Relaxed surfaces of MnN (P4/mmm)

Miller indices refer to the conventional cell with roughly a = 2.9 Å, c = 25.9 Å. A slab's termination, or an adsorbate's site, needn't be the most stable one. Unless it was free, the lattice is the bulk crystal's, which may come from another functional.

A (001) slab (11 Mn and 11 N atoms, net moment 4.3 μB), relaxed in r2SCAN with the first 11 atoms held:
22
Lattice="2.9452 0 0 0 2.9452 0 0 0 38.2149" pbc="T T F"
N 1.473 1.473 13.125
Mn 0 0 13.232
N 0 0 15.419
N 0 0 16.532
Mn 0 0 18.719
N 1.473 1.473 18.826
Mn 1.473 1.473 20.735
Mn 0 0 22.725
N 1.473 1.473 22.691
N 0 0 24.811
Mn 1.473 1.473 24.79
N 0 0 7.103
Mn 1.473 1.473 7.121
Mn 0 0 9.169
N 1.473 1.473 9.263
Mn 1.473 1.473 11.213
Mn 0 0 26.878
N 1.473 1.473 26.89
N 0 0 28.901
Mn 1.473 1.473 28.959
Mn 0 0 31.024
N 1.473 1.473 31.013

A (001) slab (11 Mn and 11 N atoms, net moment 4.7 μB), relaxed in r2SCAN with the first 13 atoms held:
22
Lattice="2.9452 0 0 0 2.9452 0 0 0 38.1028" pbc="T T F"
Mn 1.473 1.473 12.456
Mn 0 0 14.446
N 1.473 1.473 14.412
N 0 0 16.532
Mn 1.473 1.473 16.511
Mn 0 0 18.607
N 1.473 1.473 18.609
N 0 0 20.702
Mn 1.473 1.473 20.702
Mn 0 0 22.796
N 1.473 1.473 22.794
N 0 0 24.871
Mn 1.473 1.473 24.892
N 0 0 7.109
N 0 0 8.208
Mn 0 0 10.492
N 1.473 1.473 10.54
Mn 0 0 26.958
N 1.473 1.473 26.991
Mn 1.473 1.473 28.933
Mn 0 0 30.845
N 1.473 1.473 30.871

A (111) slab (55 Mn and 55 N atoms, net moment 21.6 μB), relaxed in r2SCAN with the first 42 atoms held:
110
Lattice="4.1651 0 0 2.0826 26.0934 0 0 0 24.485" pbc="T T F"
Mn 2.083 12.631 10.298
N 4.165 12.631 10.298
N 2.083 14.717 10.465
Mn 4.165 14.719 10.465
Mn 2.083 16.808 10.633
N 4.165 16.787 10.631
N 2.083 18.901 10.8
Mn 4.165 18.867 10.798
Mn 2.083 20.851 10.956
N 2.083 22.753 11.109
Mn 4.165 22.86 11.117
N 4.165 25.04 11.292
N 2.083 0.056 11.381
Mn 2.083 2.236 11.555
N 4.165 2.343 11.564
Mn 4.165 4.246 11.716
Mn 2.083 6.229 11.875
N 4.165 6.195 11.872
N 2.083 8.309 12.041
Mn 4.165 8.288 12.04
Mn 2.083 10.377 12.207
N 4.165 10.379 12.207
N 2.083 12.465 12.374
Mn 4.165 12.465 12.374
Mn 2.083 14.552 12.541
N 4.165 14.551 12.541
N 2.083 16.621 12.707
Mn 4.165 16.642 12.709
Mn 2.083 18.701 12.873
N 4.165 18.735 12.876
Mn 4.165 20.684 13.032
N 4.165 22.587 13.185
Mn 2.083 22.694 13.193
N 2.083 24.874 13.368
N 2.083 25.983 13.457
Mn 4.165 2.07 13.631
N 2.083 2.177 13.64
Mn 2.083 4.079 13.792
N 2.083 6.029 13.948
Mn 4.165 6.063 13.951
Mn 2.083 8.122 14.116
N 4.165 8.143 14.117
N 4.165 25.831 6.247
N 2.083 0.772 6.62
Mn 2.083 2.787 7.527
Mn 4.165 4.764 7.523
N 4.165 2.881 7.601
Mn 2.083 6.793 7.642
N 4.165 6.692 7.673
Mn 4.165 8.76 7.797
N 2.083 8.783 7.877
Mn 2.083 10.8 7.97
N 4.165 10.788 8.027
Mn 4.165 12.832 8.14
N 2.083 12.82 8.205
Mn 2.083 14.862 8.308
N 4.165 14.858 8.361
N 2.083 16.873 8.527
Mn 4.165 16.909 8.466
Mn 2.083 18.873 8.632
N 4.165 18.986 8.691
Mn 4.165 20.926 8.793
N 2.083 25.153 8.87
Mn 2.083 22.983 9.094
N 4.165 0.138 9.158
N 4.165 22.78 9.155
Mn 4.165 2.434 9.507
N 2.083 2.545 9.579
Mn 2.083 4.477 9.681
Mn 4.165 6.481 9.747
N 2.083 6.419 9.843
Mn 2.083 8.513 9.948
N 4.165 8.516 10.03
Mn 4.165 10.583 10.107
N 2.083 10.568 10.188
N 2.083 10.212 14.227
Mn 4.165 10.207 14.308
N 4.165 12.284 14.402
Mn 2.083 12.276 14.473
Mn 4.165 14.34 14.639
N 2.083 14.355 14.561
N 4.165 16.41 14.718
Mn 2.083 16.409 14.799
N 2.083 18.499 14.901
Mn 4.165 18.446 14.996
Mn 2.083 20.437 15.03
N 2.083 22.366 15.172
Mn 4.165 22.437 15.245
N 4.165 2.165 15.597
N 4.165 24.832 15.635
Mn 2.083 2.014 15.663
N 4.165 25.903 15.917
Mn 4.165 4.018 15.962
N 4.165 5.952 16.063
Mn 2.083 6.06 16.116
N 2.083 8.059 16.218
Mn 4.165 8.02 16.284
Mn 2.083 10.066 16.446
N 4.165 10.072 16.39
N 2.083 12.106 16.548
Mn 4.165 12.1 16.612
N 4.165 14.139 16.718
Mn 2.083 14.132 16.775
N 2.083 16.151 16.871
Mn 4.165 16.172 16.95
Mn 2.083 18.141 17.098
N 4.165 18.24 17.071
Mn 4.165 20.166 17.21
Mn 2.083 22.074 17.232
N 4.165 22.07 17.169

A (111) slab (55 Mn and 55 N atoms, net moment 17.2 μB), relaxed in r2SCAN:
110
Lattice="4.1651 0 0 2.0826 26.0934 0 0 0 24.5708" pbc="T T F"
N 4.165 1.333 6.691
Mn 4.165 2.693 7.406
Mn 2.083 5.009 7.397
N 2.083 3.141 7.498
N 2.083 6.939 7.527
Mn 4.165 7.023 7.501
Mn 2.083 8.984 7.661
N 4.165 9.002 7.744
Mn 4.165 11.004 7.85
N 2.083 10.995 7.91
Mn 2.083 13.014 8.026
N 4.165 13.009 8.093
Mn 4.165 15.023 8.208
N 2.083 15.02 8.267
Mn 2.083 17.049 8.386
N 4.165 17.013 8.466
Mn 4.165 19.008 8.581
N 2.083 19.093 8.631
N 4.165 25.152 8.639
N 2.083 0.144 8.817
Mn 2.083 21.012 8.825
Mn 4.165 22.962 9.144
N 2.083 22.857 9.212
Mn 2.083 2.835 9.374
N 4.165 2.821 9.36
Mn 4.165 4.749 9.559
Mn 2.083 6.719 9.612
N 4.165 6.674 9.711
Mn 4.165 8.743 9.819
N 2.083 8.749 9.904
Mn 2.083 10.785 9.997
N 4.165 10.77 10.075
Mn 4.165 12.82 10.177
N 2.083 12.814 10.251
Mn 2.083 14.855 10.36
N 4.165 14.855 10.439
Mn 4.165 16.894 10.548
N 2.083 16.876 10.63
Mn 2.083 18.923 10.707
N 4.165 18.951 10.803
Mn 4.165 20.886 10.985
N 4.165 0.172 11.119
N 4.165 22.807 11.218
Mn 2.083 22.899 11.156
N 2.083 25.162 11.25
Mn 4.165 2.52 11.373
N 2.083 2.63 11.381
Mn 2.083 4.549 11.579
N 2.083 6.481 11.745
Mn 4.165 6.513 11.745
Mn 2.083 8.538 11.92
N 4.165 8.559 11.928
N 2.083 10.578 12.102
Mn 4.165 10.586 12.103
Mn 2.083 12.631 12.285
N 4.165 12.631 12.285
N 2.083 14.685 12.469
Mn 4.165 14.676 12.467
N 4.165 16.703 12.643
Mn 2.083 16.725 12.651
Mn 4.165 18.75 12.826
N 2.083 18.782 12.826
Mn 2.083 20.713 12.992
N 2.083 22.633 13.19
Mn 4.165 22.742 13.198
N 2.083 0.1 13.321
Mn 2.083 2.363 13.414
N 4.165 2.455 13.352
N 4.165 25.091 13.452
Mn 4.165 4.376 13.586
N 4.165 6.311 13.768
Mn 2.083 6.339 13.864
N 2.083 8.387 13.941
Mn 4.165 8.368 14.023
N 4.165 10.408 14.132
Mn 2.083 10.408 14.211
N 2.083 12.449 14.319
Mn 4.165 12.442 14.394
N 4.165 14.492 14.495
Mn 2.083 14.478 14.573
N 2.083 16.514 14.666
Mn 4.165 16.519 14.752
N 4.165 18.588 14.86
Mn 2.083 18.544 14.959
Mn 4.165 20.513 15.012
Mn 2.083 22.427 15.196
N 4.165 22.441 15.211
Mn 4.165 2.3 15.427
N 2.083 2.405 15.359
Mn 2.083 4.25 15.746
N 2.083 25.119 15.754
N 4.165 0.11 15.932
N 2.083 6.17 15.94
Mn 4.165 6.255 15.99
N 4.165 8.25 16.104
Mn 2.083 8.213 16.185
N 2.083 10.242 16.303
Mn 4.165 10.239 16.363
Mn 2.083 12.248 16.545
N 4.165 12.254 16.478
N 2.083 14.267 16.661
Mn 4.165 14.258 16.721
N 4.165 16.26 16.827
Mn 2.083 16.278 16.91
N 2.083 18.324 17.044
Mn 4.165 18.24 17.07
N 2.083 22.121 17.073
Mn 2.083 20.253 17.174
Mn 4.165 22.57 17.164
N 4.165 23.929 17.88
